Relaxed structures: Sc4Ga5Al

One point defect at a time was put into Sc4Ga5Al: Ga vacancy (4-fold site); Al-on-Ga antisite (9-fold site); Sc interstitial. The perfect cell has 30 atoms. Its lattice was held, and the atoms relaxed.

Sc4Ga5Al (P4/m), relaxed in r2SCAN (VASP):
{"group": "P4/m", "cell": {"a": 6.667, "c": 4.171}, "sites": [["Al", "1d", 0.5, 0.5, 0.5], ["Ga", "1b", 0, 0, 0.5], ["Ga", "4k", 0.1319, 0.6312, 0.5], ["Sc", "4j", 0.1713, 0.3289, 0]]}

Sc4Ga5Al (P4/m), relaxed in PBEsol (GPAW):
{"group": "P4/m", "cell": {"a": 6.655, "c": 4.128}, "sites": [["Al", "1d", 0.5, 0.5, 0.5], ["Ga", "1b", 0, 0, 0.5], ["Ga", "4k", 0.1324, 0.6322, 0.5], ["Sc", "4j", 0.1705, 0.3293, 0]]}

A neutral Ga vacancy (4-fold site) in Sc4Ga5Al (P4/m), 30-atom cell, relaxed in r2SCAN (VASP):
{"group": "P4/m", "cell": {"a": 6.667, "c": 12.513}, "sites": [["Al", "1c", 0.5, 0.5, 0], ["Al", "2h", 0.5, 0.5, 0.3355], ["Ga", "2g", 0, 0, 0.3318], ["Ga", "4j", 0.1183, 0.6575, 0], ["Ga", "8l", 0.1305, 0.6332, 0.3336], ["Sc", "4k", 0.17, 0.3271, 0.5], ["Sc", "8l", 0.1794, 0.3419, 0.167]]}

A neutral Ga vacancy (4-fold site) in Sc4Ga5Al (P4/m), 30-atom cell, relaxed in PBEsol (GPAW):
{"group": "P4/m", "cell": {"a": 6.655, "c": 12.384}, "sites": [["Al", "1c", 0.5, 0.5, 0], ["Al", "2h", 0.5, 0.5, 0.3361], ["Ga", "2g", 0, 0, 0.3295], ["Ga", "4j", 0.1162, 0.6621, 0], ["Ga", "8l", 0.131, 0.6341, 0.3339], ["Sc", "4k", 0.1692, 0.3276, 0.5], ["Sc", "8l", 0.1789, 0.3424, 0.1675]]}

A neutral Al-on-Ga antisite (9-fold site) in Sc4Ga5Al (P4/m), 30-atom cell, relaxed in r2SCAN (VASP):
30
Lattice="6.6675 0 0 0 6.6675 0 0 0 12.5134" pbc="T T T"
Ga 2.443 0.868 2.086
Ga 5.786 2.452 2.086
Al 3.336 3.322 2.086
Al 0.865 4.221 2.086
Ga 4.199 5.77 2.086
Ga 6.659 6.665 2.086
Sc 4.471 1.139 4.175
Sc 1.145 2.192 4.182
Sc 5.517 4.474 4.188
Sc 2.207 5.534 4.194
Ga 0.004 0.002 6.264
Ga 2.463 0.884 6.265
Ga 5.789 2.458 6.26
Al 3.337 3.337 6.266
Ga 0.88 4.208 6.262
Ga 4.212 5.793 6.267
Sc 4.478 1.145 8.342
Sc 1.142 2.192 8.342
Sc 5.527 4.475 8.342
Sc 2.192 5.528 8.342
Ga 0.004 0.002 10.42
Ga 2.463 0.884 10.42
Ga 5.789 2.458 10.425
Al 3.337 3.337 10.419
Ga 0.88 4.208 10.423
Ga 4.212 5.793 10.417
Sc 4.471 1.139 12.509
Sc 1.145 2.192 12.503
Sc 5.517 4.474 12.497
Sc 2.207 5.534 12.491

A neutral Al-on-Ga antisite (9-fold site) in Sc4Ga5Al (P4/m), 30-atom cell, relaxed in PBEsol (GPAW):
30
Lattice="6.6551 0 0 0 6.6551 0 0 0 12.3837" pbc="T T T"
Ga 6.647 0 2.064
Ga 2.435 0.871 2.064
Ga 5.772 2.443 2.064
Al 3.328 3.318 2.064
Al 0.872 4.216 2.064
Ga 4.2 5.76 2.064
Sc 4.46 1.131 4.132
Sc 1.135 2.187 4.14
Sc 5.511 4.462 4.144
Sc 2.206 5.531 4.152
Ga 0.004 0.002 6.2
Ga 2.452 0.885 6.201
Ga 5.775 2.447 6.195
Al 3.33 3.331 6.201
Ga 0.881 4.206 6.196
Ga 4.211 5.779 6.202
Sc 4.467 1.136 8.256
Sc 1.133 2.191 8.256
Sc 5.524 4.464 8.256
Sc 2.19 5.523 8.256
Ga 0.004 0.002 10.312
Ga 2.452 0.885 10.311
Ga 5.775 2.447 10.317
Al 3.33 3.331 10.31
Ga 0.881 4.206 10.316
Ga 4.211 5.779 10.309
Sc 4.46 1.131 12.379
Sc 1.135 2.187 12.372
Sc 5.511 4.462 12.367
Sc 2.206 5.531 12.36
